Relaxed structures from a DFT study of these cases:
- a 2-atom Mo cluster on monolayer WSe2
- a single Mo adatom on monolayer WSe2
- a 3-atom Mo cluster on monolayer WSe2
- a 4-atom Mo cluster on monolayer WSe2
- a 5-atom Mo cluster on monolayer WSe2
- a 6-atom Mo cluster on monolayer WSe2

They can include metastable forms and reference structures, such as a clean host or a free molecule. Learned potentials proposed many of the starting structures, and made any amorphous part.

A slab (Mo3Se32W16, net moment 2 μB), relaxed in PBEsol:
51
Lattice="13.0828 0 0 6.5414 11.33 0 0 0 21.6103" pbc="T T F"
Se 6.536 3.773 1.931
Se 9.822 3.779 1.931
Se 4.899 6.604 1.926
Se 8.184 6.615 1.932
Se 11.452 6.615 1.942
Se 6.552 9.447 1.934
Se 9.816 9.442 1.938
Se 1.62 0.941 1.954
Se 4.91 0.939 1.951
Se 8.195 0.93 2
Se 11.409 0.925 2.015
Se 3.264 3.778 1.955
Se 13.076 3.775 1.956
Se 14.719 6.626 1.954
Se 13.093 9.447 1.965
Se 16.357 9.475 2.012
W 4.909 2.833 3.621
W 14.712 2.83 3.628
W 8.184 2.872 3.611
W 11.431 2.855 3.634
W 6.542 5.665 3.596
W 9.814 5.664 3.611
W 13.081 5.672 3.622
W 16.354 5.674 3.623
W 4.953 8.476 3.607
W 8.179 8.501 3.614
W 11.437 8.498 3.616
W 6.547 11.301 3.636
W 9.807 11.325 3.617
W 13.07 11.325 3.641
W 9.792 0.003 3.716
W 14.718 8.497 3.652
Se 1.643 0.939 5.299
Se 4.88 0.947 5.303
Se 3.271 3.78 5.291
Se 6.535 3.801 5.285
Se 9.804 3.797 5.31
Se 13.085 3.791 5.299
Se 4.931 6.587 5.29
Se 8.177 6.608 5.276
Se 11.437 6.611 5.29
Se 14.711 6.595 5.314
Se 6.553 9.421 5.315
Se 9.807 9.438 5.295
Se 13.084 9.437 5.328
Se 11.519 0.992 5.359
Se 8.068 1.05 5.364
Se 16.417 9.248 5.416
Mo 16.246 11.277 6.806
Mo 14.01 10.569 7.548
Mo 15.582 9.301 7.995

A slab (Mo3Se32W16, net moment 2 μB), relaxed in rev-vdW-DF2:
51
Lattice="13.2181 0 0 6.609 11.4472 0 0 0 21.8338" pbc="T T F"
Se 1.639 0.95 1.99
Se 8.282 0.939 2.018
Se 11.552 0.944 2.02
Se 4.951 0.955 1.969
Se 3.299 3.817 1.988
Se 6.61 3.814 1.971
Se 9.921 3.816 1.973
Se 13.211 3.813 1.992
Se 4.957 6.675 1.969
Se 8.268 6.678 1.978
Se 11.566 6.681 1.985
Se 14.87 6.688 1.989
Se 6.622 9.543 1.97
Se 9.918 9.535 1.98
Se 13.211 9.53 1.968
Se 16.527 9.561 2.018
W 13.193 11.42 3.648
W 9.927 0.005 3.719
W 4.962 2.86 3.66
W 8.271 2.89 3.659
W 11.55 2.871 3.678
W 14.865 2.86 3.669
W 3.309 5.732 3.665
W 6.609 5.724 3.652
W 9.916 5.719 3.664
W 13.215 5.728 3.666
W 4.997 8.576 3.651
W 8.263 8.587 3.663
W 11.567 8.588 3.669
W 14.843 8.604 3.67
W 6.607 11.423 3.674
W 9.914 11.444 3.658
Se 1.66 0.947 5.346
Se 4.948 0.952 5.342
Se 3.308 3.817 5.341
Se 6.606 3.829 5.341
Se 4.971 6.67 5.342
Se 8.262 6.675 5.338
Se 11.561 6.678 5.349
Se 14.865 6.678 5.347
Se 9.911 9.539 5.346
Se 8.173 1.006 5.381
Se 11.619 0.996 5.418
Se 9.908 3.822 5.366
Se 13.22 3.826 5.35
Se 16.543 9.432 5.388
Se 6.618 9.525 5.364
Se 13.219 9.557 5.377
Mo 16.399 11.371 6.99
Mo 14.16 11.129 7.867
Mo 15.691 10.329 9.006

A slab (Mo3Se32W16, net moment 2 μB), relaxed in PBEsol:
51
Lattice="13.0828 0 0 6.5414 11.33 0 0 0 21.6103" pbc="T T F"
Se 1.644 0.939 1.94
Se 4.91 0.94 1.949
Se 8.178 0.938 1.943
Se 6.542 3.778 1.945
Se 8.175 6.608 1.945
Se 11.453 6.611 1.943
Se 9.818 9.44 1.949
Se 11.451 0.967 1.991
Se 3.265 3.774 1.95
Se 9.835 3.763 1.991
Se 13.065 3.762 1.991
Se 4.905 6.61 1.957
Se 14.712 6.603 1.957
Se 6.541 9.448 1.95
Se 13.082 9.442 1.952
Se 16.355 9.45 1.957
W 0.031 0.006 3.624
W 6.546 0.001 3.627
W 9.792 0.01 3.636
W 1.646 2.802 3.625
W 4.906 2.83 3.618
W 8.161 2.811 3.623
W 3.267 5.66 3.627
W 6.546 5.662 3.626
W 9.823 5.689 3.623
W 13.063 5.677 3.636
W 4.908 8.503 3.628
W 8.179 8.498 3.618
W 11.449 8.493 3.627
W 14.716 8.498 3.623
W 9.814 11.329 3.625
W 11.449 2.831 3.682
Se 1.648 0.937 5.318
Se 4.908 0.943 5.295
Se 8.169 0.948 5.319
Se 3.279 3.769 5.296
Se 6.531 3.772 5.298
Se 4.907 6.608 5.296
Se 8.176 6.62 5.298
Se 11.44 6.613 5.319
Se 14.721 6.619 5.298
Se 6.553 9.438 5.296
Se 9.814 9.441 5.295
Se 13.082 9.442 5.298
Se 16.346 9.434 5.298
Se 11.444 0.861 5.355
Se 9.704 3.839 5.359
Se 13.153 3.821 5.355
Mo 11.386 2.867 6.89
Mo 9.615 3.889 8.174
Mo 11.137 3.01 9.228

A slab (Mo3Se32W16, net moment 2 μB), relaxed in rev-vdW-DF2:
51
Lattice="13.2181 0 0 6.609 11.4472 0 0 0 21.8338" pbc="T T F"
Se 1.662 0.949 1.968
Se 8.262 0.948 1.973
Se 4.96 0.95 1.979
Se 11.569 0.973 2.019
Se 3.3 3.813 1.98
Se 6.61 3.817 1.976
Se 9.935 3.803 2.021
Se 13.203 3.803 2.019
Se 4.956 6.678 1.987
Se 8.26 6.676 1.975
Se 11.571 6.68 1.973
Se 14.864 6.672 1.987
Se 6.609 9.545 1.98
Se 9.919 9.538 1.979
Se 13.218 9.539 1.981
Se 16.524 9.548 1.987
W 0.033 0.007 3.661
W 3.306 -0.001 3.662
W 6.613 0 3.664
W 9.892 0.01 3.673
W 1.663 2.83 3.661
W 8.244 2.84 3.662
W 4.958 2.86 3.656
W 11.57 2.86 3.717
W 3.301 5.72 3.665
W 6.614 5.721 3.664
W 9.924 5.75 3.662
W 13.199 5.737 3.674
W 4.959 8.59 3.666
W 8.264 8.586 3.656
W 11.568 8.582 3.664
W 14.868 8.586 3.661
Se 4.958 0.952 5.341
Se 3.312 3.808 5.342
Se 6.598 3.812 5.345
Se 4.958 6.677 5.342
Se 8.259 6.689 5.345
Se 14.873 6.687 5.345
Se 6.62 9.537 5.342
Se 9.916 9.539 5.341
Se 13.217 9.54 5.345
Se 16.515 9.532 5.345
Se 1.665 0.946 5.364
Se 11.562 0.873 5.399
Se 8.251 0.956 5.365
Se 9.815 3.873 5.401
Se 13.286 3.859 5.399
Se 11.559 6.685 5.365
Mo 11.511 2.893 6.971
Mo 9.758 3.904 8.301
Mo 11.311 3.008 9.324

A slab (Mo4Se32W16), relaxed in r2SCAN+rVV10:
52
Lattice="13.1976 0 0 6.5988 11.4295 0 0 0 21.8" pbc="T T F"
Se 1.639 0.957 1.986
Se 4.961 0.958 1.986
Se 8.256 0.954 2.002
Se 11.541 0.954 2.003
Se 3.299 3.813 1.997
Se 6.602 3.815 2.001
Se 9.898 3.812 2.012
Se 13.196 3.816 2.003
Se 4.949 6.667 2.006
Se 8.248 6.667 2.005
Se 11.549 6.667 2.004
Se 14.849 6.667 2.004
Se 6.595 9.519 1.986
Se 9.9 9.518 2.018
Se 13.203 9.519 1.986
Se 16.497 9.524 2.002
W 3.298 0.02 3.645
W 4.95 2.864 3.657
W 8.244 2.858 3.672
W 11.551 2.859 3.671
W 14.844 2.863 3.658
W 6.599 5.715 3.67
W 9.898 5.719 3.674
W 13.197 5.718 3.671
W 16.495 5.714 3.667
W 4.951 8.576 3.664
W 8.219 8.569 3.666
W 11.577 8.566 3.666
W 14.845 8.573 3.663
W 6.592 11.413 3.652
W 13.205 11.413 3.651
W 16.496 11.422 3.669
Se 1.644 0.947 5.302
Se 4.956 0.947 5.3
Se 8.242 0.948 5.333
Se 11.554 0.948 5.332
Se 3.298 3.807 5.338
Se 6.594 3.81 5.335
Se 9.898 3.81 5.333
Se 13.201 3.812 5.335
Se 4.947 6.671 5.33
Se 8.245 6.669 5.337
Se 11.551 6.668 5.339
Se 14.849 6.67 5.332
Se 6.598 9.529 5.346
Se 9.899 9.525 5.321
Se 13.2 9.529 5.345
Se 16.497 9.518 5.331
Mo 9.906 10.377 7.816
Mo 1.565 0.413 7.872
Mo 5.061 0.401 7.868
Mo 3.318 1.537 8.743

A slab (Mo4Se32W16), relaxed in r2SCAN+rVV10:
52
Lattice="13.1976 0 0 6.5988 11.4295 0 0 0 21.8" pbc="T T F"
Se 1.65 0.953 2
Se 4.949 0.952 2.007
Se 8.243 0.957 1.993
Se 11.552 0.962 1.985
Se 3.299 3.81 2.007
Se 6.601 3.811 2.011
Se 9.894 3.814 1.998
Se 13.202 3.816 1.997
Se 4.95 6.66 1.993
Se 8.25 6.662 1.998
Se 11.547 6.667 2.005
Se 14.845 6.664 2.002
Se 6.609 9.523 1.985
Se 9.906 9.526 1.997
Se 13.194 9.524 2.002
Se 16.493 9.522 2.012
W 19.787 11.424 3.65
W 9.899 0.022 3.651
W 4.948 2.857 3.671
W 8.252 2.853 3.671
W 11.547 2.869 3.654
W 14.842 2.859 3.667
W 6.597 5.72 3.671
W 9.894 5.713 3.667
W 13.196 5.713 3.668
W 16.497 5.718 3.666
W 4.968 8.562 3.651
W 8.258 8.566 3.654
W 11.546 8.572 3.668
W 14.827 8.56 3.665
W 9.897 11.424 3.667
W 13.2 11.428 3.667
Se 1.641 0.948 5.327
Se 4.949 0.95 5.332
Se 8.258 0.951 5.338
Se 11.539 0.966 5.313
Se 3.297 3.811 5.332
Se 6.6 3.811 5.334
Se 9.902 3.805 5.34
Se 13.196 3.809 5.335
Se 4.952 6.676 5.338
Se 8.247 6.673 5.34
Se 11.546 6.666 5.331
Se 14.845 6.663 5.335
Se 6.606 9.511 5.313
Se 9.897 9.523 5.335
Se 13.193 9.525 5.335
Se 16.506 9.529 5.33
Mo 17.313 9.993 7.833
Mo 11.11 0.807 7.92
Mo 6.259 9.218 7.92
Mo 19.531 11.275 8.85

A slab (Mo4Se32W16), relaxed in r2SCAN+rVV10:
52
Lattice="13.1976 0 0 6.5988 11.4295 0 0 0 21.8" pbc="T T F"
Se 1.65 0.954 1.998
Se 4.96 0.95 2.013
Se 8.243 0.952 2.029
Se 11.541 0.955 2.012
Se 3.3 3.804 1.988
Se 6.604 3.81 1.994
Se 9.894 3.809 2.01
Se 13.191 3.811 2.006
Se 4.953 6.667 1.991
Se 8.248 6.663 1.994
Se 11.544 6.661 2
Se 14.846 6.651 1.976
Se 6.601 9.527 1.993
Se 9.887 9.527 1.991
Se 13.197 9.534 2.012
Se 16.517 9.538 1.972
W 3.3 5.709 3.648
W 11.523 8.566 3.642
W 14.891 8.561 3.626
W 6.598 0.005 3.688
W 1.651 2.861 3.661
W 4.952 2.875 3.658
W 8.238 2.871 3.673
W 11.542 2.86 3.675
W 6.599 5.714 3.662
W 9.889 5.718 3.668
W 13.201 5.721 3.664
W 8.241 8.562 3.657
W 18.144 8.576 3.653
W 6.601 11.427 3.663
W 9.897 11.425 3.658
W 16.495 11.407 3.675
Se 11.554 0.946 5.33
Se 1.648 0.958 5.324
Se 3.298 3.82 5.325
Se 6.591 3.818 5.338
Se 9.895 3.819 5.337
Se 13.202 3.815 5.329
Se 4.945 6.668 5.315
Se 8.24 6.668 5.332
Se 11.543 6.67 5.344
Se 14.863 6.668 5.316
Se 13.249 9.444 5.334
Se 6.593 9.52 5.323
Se 9.874 9.543 5.343
Se 16.497 9.508 5.334
Se 4.906 0.983 5.353
Se 8.285 0.974 5.381
Mo 13.221 11.227 7.094
Mo 11.6 9.037 7.311
Mo 13.778 9.903 8.701
Mo 11.447 10.426 8.968

A slab (Mo4Se32W16), relaxed in r2SCAN+rVV10:
52
Lattice="13.1976 0 0 6.5988 11.4295 0 0 0 21.8" pbc="T T F"
Se 8.248 0.942 1.985
Se 11.553 0.949 2
Se 1.647 0.959 2.003
Se 4.947 0.954 1.991
Se 3.293 3.81 2.003
Se 6.584 3.82 1.984
Se 9.9 3.803 2.009
Se 13.203 3.807 1.979
Se 4.951 6.664 2.01
Se 8.251 6.667 2.003
Se 11.554 6.67 2.01
Se 14.852 6.663 2.003
Se 6.601 9.524 2.009
Se 9.882 9.533 1.982
Se 13.206 9.529 1.985
Se 16.504 9.52 2.01
W 8.211 2.842 3.641
W 11.541 8.614 3.641
W 0.003 0.002 3.672
W 3.301 0.001 3.658
W 6.6 -0.001 3.656
W 9.897 0.004 3.665
W 4.949 2.856 3.659
W 11.582 2.856 3.661
W 14.835 2.864 3.663
W 3.3 5.711 3.673
W 6.604 5.707 3.669
W 9.89 5.719 3.669
W 13.213 5.685 3.661
W 4.957 8.567 3.677
W 8.257 8.575 3.668
W 14.841 8.572 3.666
Se 1.656 0.956 5.332
Se 4.95 0.952 5.324
Se 8.241 0.951 5.325
Se 11.55 0.955 5.338
Se 3.3 3.802 5.333
Se 6.593 3.801 5.337
Se 9.878 3.778 5.295
Se 4.954 6.661 5.343
Se 11.562 6.7 5.296
Se 14.845 6.664 5.337
Se 6.605 9.526 5.341
Se 9.902 9.534 5.338
Se 13.193 9.531 5.326
Se 16.496 9.525 5.33
Se 13.18 3.817 5.381
Se 8.258 6.664 5.363
Mo 9.999 4.107 7.848
Mo 11.301 6.441 7.849
Mo 12.242 4.381 7.917
Mo 9.051 6.171 7.874

A slab (Mo4Se32W16), relaxed in r2SCAN+rVV10:
52
Lattice="13.1976 0 0 6.5988 11.4295 0 0 0 21.8" pbc="T T F"
Se 1.65 0.948 1.983
Se 11.544 0.939 1.975
Se 4.953 0.961 1.997
Se 8.249 0.959 1.999
Se 3.308 3.819 1.992
Se 6.601 3.809 2.005
Se 9.889 3.815 1.993
Se 13.202 3.819 2.002
Se 4.941 6.662 2.009
Se 8.245 6.668 1.995
Se 11.56 6.67 2.013
Se 14.838 6.667 2.028
Se 6.595 9.518 1.999
Se 9.893 9.528 1.983
Se 13.207 9.539 1.985
Se 16.492 9.521 2.002
W 13.193 0.004 3.65
W 1.667 2.85 3.649
W 11.543 2.839 3.634
W 11.559 8.608 3.646
W 6.601 0.004 3.664
W 9.898 0.002 3.66
W 4.946 2.863 3.668
W 8.249 2.855 3.671
W 3.297 5.7 3.678
W 6.6 5.714 3.668
W 9.897 5.711 3.656
W 13.199 5.706 3.676
W 8.254 8.572 3.66
W 14.831 8.591 3.67
W 18.141 8.569 3.668
W 9.899 11.428 3.652
Se 1.653 0.946 5.32
Se 4.946 0.953 5.324
Se 8.25 0.952 5.333
Se 11.547 0.956 5.324
Se 3.292 3.8 5.344
Se 6.599 3.81 5.335
Se 9.933 3.816 5.337
Se 4.952 6.664 5.335
Se 8.248 6.668 5.328
Se 11.506 6.712 5.336
Se 6.6 9.53 5.32
Se 9.9 9.534 5.321
Se 13.19 9.537 5.338
Se 16.495 9.533 5.331
Se 13.199 3.679 5.373
Se 14.869 6.69 5.374
Mo 13.099 5.626 7.03
Mo 10.995 4.036 7.896
Mo 12.899 3.144 7.977
Mo 12.763 5.402 9.171

A slab (Mo4Se32W16, net moment 2 μB), relaxed in r2SCAN+rVV10:
52
Lattice="13.1976 0 0 6.5988 11.4295 0 0 0 21.8" pbc="T T F"
Se 1.643 0.948 1.986
Se 4.936 0.945 1.964
Se 8.253 0.921 1.952
Se 3.287 3.812 1.971
Se 6.574 3.829 1.952
Se 13.188 3.798 1.997
Se 4.973 6.675 1.999
Se 11.533 6.665 1.997
Se 14.852 6.67 1.975
Se 6.611 9.531 2.013
Se 9.891 9.521 1.986
Se 13.193 9.513 1.971
Se 16.516 9.541 1.999
Se 11.551 0.992 2.052
Se 9.909 3.816 2.06
Se 8.284 6.65 2.051
W 8.167 2.81 3.608
W 4.942 2.855 3.627
W 3.31 5.712 3.641
W 13.184 5.707 3.618
W 14.85 8.582 3.64
W 13.192 11.424 3.626
W 0.024 0.009 3.678
W 3.298 -0.001 3.652
W 9.876 0.015 3.671
W 1.659 2.842 3.653
W 11.583 2.897 3.713
W 6.6 5.688 3.671
W 9.95 5.725 3.713
W 4.959 8.578 3.67
W 8.269 8.588 3.678
W 11.539 8.588 3.652
Se 8.206 0.936 5.318
Se 1.671 0.957 5.338
Se 4.951 0.953 5.296
Se 3.314 3.807 5.304
Se 6.563 3.781 5.318
Se 4.945 6.661 5.322
Se 14.855 6.672 5.287
Se 6.606 9.529 5.34
Se 9.913 9.54 5.338
Se 13.203 9.539 5.304
Se 16.49 9.524 5.322
Se 11.562 0.929 5.379
Se 9.678 3.683 5.432
Se 13.294 3.861 5.397
Se 8.235 6.691 5.379
Se 11.64 6.725 5.396
Mo 11.47 3.098 6.969
Mo 10.069 5.527 6.97
Mo 12.326 5.211 7.902
Mo 10.612 4.221 8.925

A slab (Mo4Se32W16), relaxed in r2SCAN+rVV10:
52
Lattice="13.1976 0 0 6.5988 11.4295 0 0 0 21.8" pbc="T T F"
Se 14.838 6.667 1.827
Se 13.139 9.548 1.85
Se 16.561 9.562 1.829
Se 1.661 0.963 1.925
Se 4.963 0.956 1.938
Se 8.242 0.962 1.923
Se 11.562 0.98 1.921
Se 3.303 3.81 1.944
Se 6.608 3.816 1.941
Se 9.891 3.817 1.931
Se 4.972 6.664 1.915
Se 8.26 6.665 1.948
Se 6.636 9.542 1.917
Se 9.899 9.527 1.938
Se 13.204 3.854 1.968
Se 11.571 6.649 1.967
W 14.85 8.595 3.408
W 16.45 5.779 3.544
W 4.962 8.584 3.543
W 0.012 0.014 3.59
W 3.308 0.008 3.6
W 1.65 2.857 3.595
W 4.98 2.852 3.604
W 8.252 2.861 3.608
W 11.52 2.878 3.595
W 6.611 5.715 3.612
W 9.897 5.693 3.615
W 13.294 5.787 3.633
W 8.257 8.572 3.604
W 11.566 8.575 3.587
W 13.212 11.398 3.587
W 16.5 11.428 3.557
Se 8.26 0.93 5.246
Se 11.536 0.947 5.242
Se 3.291 3.861 5.203
Se 4.872 6.696 5.234
Se 13.263 9.421 5.24
Se 6.59 9.53 5.241
Se 16.484 9.473 5.195
Se 4.974 0.934 5.264
Se 1.657 0.955 5.265
Se 6.607 3.812 5.279
Se 9.895 3.805 5.289
Se 13.197 3.821 5.272
Se 8.25 6.673 5.279
Se 11.568 6.677 5.287
Se 9.914 9.529 5.258
Mo 14.968 7.09 5.615
Mo 13.544 5.793 6.872
Mo 15.682 4.869 7.44
Mo 16.501 6.865 7.446
Se 14.533 6.424 9.148

A slab (Mo4Se32W16), relaxed in PBEsol:
52
Lattice="13.0828 0 0 6.5414 11.33 0 0 0 21.6103" pbc="T T F"
Se 4.902 0.947 1.949
Se 8.177 0.935 1.942
Se 6.524 3.79 1.942
Se 13.084 3.776 1.945
Se 13.091 9.446 1.942
Se 9.792 9.451 1.941
Se 11.454 0.94 1.959
Se 1.631 0.953 1.964
Se 3.261 3.776 1.964
Se 9.813 3.768 1.967
Se 4.91 6.605 1.972
Se 8.183 6.606 1.97
Se 11.455 6.613 1.967
Se 14.724 6.605 1.959
Se 6.547 9.44 1.971
Se 16.362 9.437 1.969
W 0.003 0.002 3.64
W 3.272 0.001 3.626
W 6.542 0 3.62
W 9.811 0.006 3.631
W 4.906 2.831 3.626
W 8.135 2.82 3.606
W 11.473 2.828 3.631
W 14.705 2.84 3.634
W 13.098 5.645 3.631
W 3.27 5.662 3.641
W 6.546 5.653 3.641
W 9.814 5.664 3.637
W 4.915 8.492 3.645
W 8.189 8.499 3.64
W 11.438 8.54 3.605
W 14.712 8.496 3.631
Se 1.642 0.948 5.308
Se 4.907 0.943 5.298
Se 8.168 0.945 5.298
Se 11.447 0.944 5.314
Se 9.792 3.74 5.272
Se 3.271 3.769 5.308
Se 6.536 3.766 5.316
Se 4.908 6.603 5.317
Se 8.194 6.599 5.348
Se 11.468 6.646 5.273
Se 14.717 6.609 5.315
Se 6.549 9.443 5.317
Se 13.077 9.449 5.298
Se 16.351 9.443 5.303
Se 9.819 9.452 5.316
Se 13.058 3.791 5.363
Mo 9.904 4.071 7.785
Mo 12.141 4.33 7.808
Mo 8.977 6.132 7.8
Mo 11.219 6.388 7.785

A slab (Mo4Se32W16), relaxed in rev-vdW-DF2:
52
Lattice="13.2181 0 0 6.609 11.4472 0 0 0 21.8338" pbc="T T F"
Se 8.261 0.944 1.972
Se 1.648 0.962 1.994
Se 4.954 0.956 1.979
Se 11.573 0.95 1.991
Se 3.295 3.815 1.993
Se 6.592 3.827 1.971
Se 9.915 3.807 1.999
Se 13.221 3.814 1.97
Se 4.96 6.674 2.001
Se 8.266 6.675 1.995
Se 11.573 6.681 1.998
Se 14.876 6.674 1.99
Se 6.614 9.538 2
Se 9.895 9.549 1.97
Se 13.227 9.545 1.971
Se 16.531 9.535 2
W 8.218 2.846 3.644
W 11.557 8.631 3.643
W 0.003 0.001 3.679
W 3.305 0.001 3.663
W 6.61 0 3.659
W 9.912 0.005 3.67
W 4.956 2.86 3.663
W 11.598 2.859 3.669
W 14.856 2.87 3.671
W 3.304 5.72 3.679
W 6.614 5.713 3.676
W 9.911 5.726 3.674
W 13.235 5.698 3.669
W 4.966 8.58 3.684
W 8.273 8.587 3.675
W 14.865 8.585 3.67
Se 4.957 0.954 5.344
Se 8.253 0.954 5.347
Se 9.892 3.781 5.315
Se 11.586 6.715 5.315
Se 13.213 9.547 5.346
Se 1.659 0.958 5.355
Se 11.567 0.954 5.36
Se 3.304 3.808 5.355
Se 6.601 3.805 5.361
Se 13.195 3.83 5.41
Se 4.96 6.67 5.365
Se 8.277 6.669 5.39
Se 14.87 6.677 5.36
Se 6.618 9.538 5.366
Se 16.521 9.54 5.351
Se 9.919 9.551 5.36
Mo 10.009 4.12 7.867
Mo 12.257 4.387 7.932
Mo 9.074 6.192 7.899
Mo 11.328 6.456 7.868

A slab (Mo4Se32W16), relaxed in PBEsol:
52
Lattice="13.0828 0 0 6.5414 11.33 0 0 0 21.6103" pbc="T T F"
Se 1.635 0.937 1.936
Se 11.441 0.93 1.934
Se 3.285 3.788 1.944
Se 9.808 9.446 1.939
Se 13.095 9.457 1.945
Se 4.913 0.954 1.957
Se 8.179 0.953 1.962
Se 6.549 3.772 1.97
Se 9.8 3.783 1.951
Se 13.088 3.79 1.954
Se 4.895 6.603 1.969
Se 8.173 6.611 1.952
Se 11.466 6.61 1.98
Se 14.703 6.607 1.996
Se 6.535 9.435 1.959
Se 16.345 9.437 1.965
W 3.272 -0.001 3.616
W 6.544 0.003 3.634
W 9.81 0.002 3.63
W 13.079 0.006 3.616
W 1.657 2.827 3.607
W 4.9 2.838 3.638
W 8.186 2.828 3.647
W 11.443 2.821 3.596
W 3.265 5.644 3.645
W 6.544 5.666 3.634
W 9.809 5.661 3.622
W 8.183 8.497 3.625
W 11.462 8.539 3.613
W 14.696 8.516 3.642
W 17.981 8.494 3.636
W 13.083 5.648 3.654
Se 1.641 0.942 5.29
Se 4.901 0.945 5.3
Se 8.178 0.94 5.314
Se 11.448 0.955 5.299
Se 13.089 3.618 5.342
Se 3.256 3.766 5.322
Se 6.542 3.778 5.31
Se 9.861 3.793 5.32
Se 4.908 6.604 5.308
Se 8.173 6.611 5.301
Se 11.391 6.665 5.319
Se 6.543 9.448 5.292
Se 16.351 9.449 5.308
Se 9.813 9.455 5.294
Se 13.074 9.453 5.32
Se 14.741 6.629 5.368
Mo 12.983 5.546 6.92
Mo 10.884 3.974 7.843
Mo 12.776 3.104 7.978
Mo 12.67 5.341 9.065

A slab (Mo4Se32W16), relaxed in rev-vdW-DF2:
52
Lattice="13.2181 0 0 6.609 11.4472 0 0 0 21.8338" pbc="T T F"
Se 1.653 0.948 1.968
Se 11.56 0.943 1.966
Se 4.963 0.964 1.987
Se 8.262 0.961 1.989
Se 3.316 3.825 1.975
Se 6.614 3.813 1.999
Se 9.904 3.82 1.982
Se 13.223 3.824 1.983
Se 4.948 6.672 1.999
Se 8.257 6.679 1.982
Se 11.582 6.68 2.007
Se 14.857 6.677 2.022
Se 6.603 9.532 1.989
Se 9.909 9.543 1.969
Se 16.515 9.534 1.994
Se 13.23 9.556 1.974
W 1.672 2.857 3.648
W 11.563 2.852 3.639
W 11.581 8.627 3.65
W 3.306 -0.001 3.654
W 6.613 0.004 3.672
W 9.91 0.002 3.666
W 13.215 0.005 3.654
W 4.951 2.867 3.675
W 8.268 2.856 3.681
W 3.299 5.702 3.682
W 6.612 5.724 3.673
W 9.91 5.72 3.659
W 13.219 5.705 3.686
W 8.268 8.585 3.664
W 14.849 8.605 3.678
W 18.167 8.582 3.675
Se 1.658 0.949 5.338
Se 4.952 0.954 5.347
Se 11.565 0.96 5.343
Se 8.259 6.68 5.349
Se 6.61 9.546 5.34
Se 9.916 9.551 5.341
Se 8.263 0.952 5.36
Se 13.226 3.67 5.392
Se 3.292 3.805 5.369
Se 6.61 3.816 5.356
Se 9.954 3.829 5.363
Se 4.957 6.672 5.355
Se 11.515 6.731 5.359
Se 14.892 6.695 5.409
Se 16.519 9.548 5.354
Se 13.209 9.552 5.365
Mo 13.119 5.614 7.017
Mo 11.006 4.049 7.944
Mo 12.9 3.168 8.094
Mo 12.804 5.442 9.165

A slab (Mo5Se32W16, net moment 2 μB), relaxed in r2SCAN+rVV10:
53
Lattice="13.1976 0 0 6.5988 11.4295 0 0 0 21.8" pbc="T T F"
Se 8.254 0.948 1.999
Se 11.565 0.944 2.032
Se 1.632 0.963 2.012
Se 4.953 0.956 1.987
Se 3.305 3.813 1.988
Se 6.601 3.807 2.002
Se 9.905 3.805 1.996
Se 13.196 3.819 1.985
Se 4.95 6.665 1.991
Se 8.247 6.664 1.987
Se 11.547 6.671 1.995
Se 14.845 6.669 1.995
Se 6.585 9.537 2.01
Se 9.893 9.525 2.001
Se 13.195 9.525 1.996
Se 16.49 9.523 1.987
W 3.296 0.01 3.647
W 4.944 2.853 3.66
W 8.255 2.853 3.663
W 11.568 2.883 3.663
W 14.839 2.89 3.657
W 6.6 5.718 3.66
W 9.899 5.714 3.655
W 13.196 5.714 3.661
W 16.495 5.716 3.655
W 8.234 8.566 3.651
W 11.554 8.568 3.661
W 14.847 8.572 3.663
W 18.121 8.566 3.659
W 6.619 11.416 3.672
W 13.195 11.427 3.659
W 16.485 11.4 3.663
Se 4.949 0.947 5.324
Se 8.243 0.948 5.324
Se 11.509 0.977 5.343
Se 3.302 3.823 5.325
Se 6.6 3.809 5.319
Se 9.9 3.818 5.326
Se 13.201 3.822 5.343
Se 4.941 6.66 5.324
Se 8.255 6.663 5.323
Se 11.547 6.666 5.325
Se 14.845 6.668 5.323
Se 9.872 9.538 5.325
Se 13.198 9.524 5.327
Se 16.491 9.515 5.342
Se 1.76 1.032 5.395
Se 6.589 9.384 5.408
Mo 6.664 11.384 6.907
Mo 9.016 9.986 7.806
Mo 2.17 0.779 8.144
Mo 6.918 9.152 8.203
Mo 6.943 11.19 9.271

A slab (Mo5Se32W16), relaxed in r2SCAN+rVV10:
53
Lattice="13.1976 0 0 6.5988 11.4295 0 0 0 21.8" pbc="T T F"
Se 1.65 0.954 2.002
Se 4.94 0.959 1.986
Se 8.25 0.953 2.007
Se 11.554 0.952 1.999
Se 3.293 3.81 2.01
Se 6.595 3.815 1.996
Se 9.901 3.816 1.999
Se 13.19 3.805 2.012
Se 4.949 6.667 1.999
Se 8.249 6.674 1.985
Se 11.549 6.667 2.002
Se 14.844 6.662 2.01
Se 6.605 9.521 1.985
Se 9.905 9.529 1.993
Se 13.199 9.514 1.986
Se 16.499 9.519 1.996
W 13.17 11.413 3.646
W 3.303 0.001 3.662
W 4.949 2.849 3.664
W 8.247 2.881 3.661
W 11.538 2.851 3.671
W 14.842 2.853 3.675
W 3.303 5.717 3.674
W 6.61 5.726 3.654
W 9.886 5.731 3.657
W 13.191 5.712 3.675
W 4.965 8.576 3.654
W 8.255 8.576 3.654
W 11.551 8.575 3.662
W 14.84 8.576 3.663
W 6.607 11.41 3.657
W 16.517 11.416 3.66
Se 1.651 0.943 5.331
Se 4.952 0.948 5.337
Se 8.24 0.947 5.294
Se 11.554 0.932 5.348
Se 3.3 3.808 5.336
Se 6.603 3.813 5.342
Se 9.884 3.825 5.348
Se 13.191 3.806 5.341
Se 4.958 6.673 5.33
Se 8.249 6.681 5.334
Se 11.54 6.673 5.331
Se 14.846 6.669 5.336
Se 6.611 9.518 5.334
Se 9.899 9.525 5.327
Se 13.195 9.529 5.337
Se 16.502 9.527 5.341
Mo 8.373 1.023 7.831
Mo 10.718 0.585 7.913
Mo 7.111 3.341 7.881
Mo 9.168 3.275 7.913
Mo 16.344 10.2 7.88
